Computed properties of Pt2Ag2Zn (I4/mmm)

Pt2Ag2Zn was derived from Pd2Au2Zn (I4/mmm; itself a constructed crystal) by replacing Au by Ag, then replacing Pd by Pt.

The geometry is from r2SCAN (our DFT code, 500 eV cutoff) under symmetry constraints. Values from the hybrid HSE06 (our DFT code), PBEsol (our DFT code) and the machine-learned potential PET-OMat-S follow a separate relaxation.

Computing times, on virtual CPUs of a shared AMD EPYC server
Method | k-points | One run
r2SCAN (our DFT code) | 12×12×12 | 59 s on 1 CPU
PBEsol (our DFT code) | 12×12×12 | 39 s on 1 CPU
LAK (VASP) | 12×12×12 | not given
HSE06 (our DFT code) | 10×10×10 | 31 s on 8 CPUs
PET-OMat-S | n/a | under 1 s on 1 CPU
One run is the wall time to compute the 5-atom cell from scratch, at fixed geometry with those k-points, plus any analysis of its bands, orbitals and charges, which differs between methods.

HSE06 tends to make a metal's bands too wide and its moments too large, so a GGA is often nearer to measurement. The density of states is a broadened average over interpolated bands, and can be 20% or more from the value at the Fermi level itself.

The crystal is tetragonal (I4/mmm). Its primitive cell in POSCAR format:
Pt2Ag2Zn
1.0
0 -2.8643 0
-2.8643 0 0
1.4321 -1.4321 -9.4708
Zn Pt Ag
1 2 2
Direct
0 0 0
0.4117 0.5883 0.1765
0.5883 0.4117 0.8235
0.1954 0.8046 0.6093
0.8046 0.1954 0.3907

Property | Method and value
Formation energy (eV/atom) | r2SCAN gives −0.282, HSE06 gives −0.325, PBEsol gives −0.238, PET-OMat-S gives −0.252
Volume per atom (Å³) | r2SCAN gives 15.54, HSE06 gives 15.70, PBEsol gives 15.17, PET-OMat-S gives 15.97
Bulk modulus (GPa) | HSE06 gives 144, PBEsol gives 174, PET-OMat-S gives 140
Density of states at E_F (states/eV per atom) | r2SCAN gives 0.28, HSE06 gives 0.24, PBEsol gives 0.30
Shear modulus (GPa) | HSE06 gives 46, PBEsol gives 56, PET-OMat-S gives 47
Debye temperature from elasticity (K) | HSE06 gives 240, PBEsol gives 263, PET-OMat-S gives 243

It has no band gap in r2SCAN. It has none in HSE06 either.

At 0 K, r2SCAN finds no imaginary vibration at the zone centre.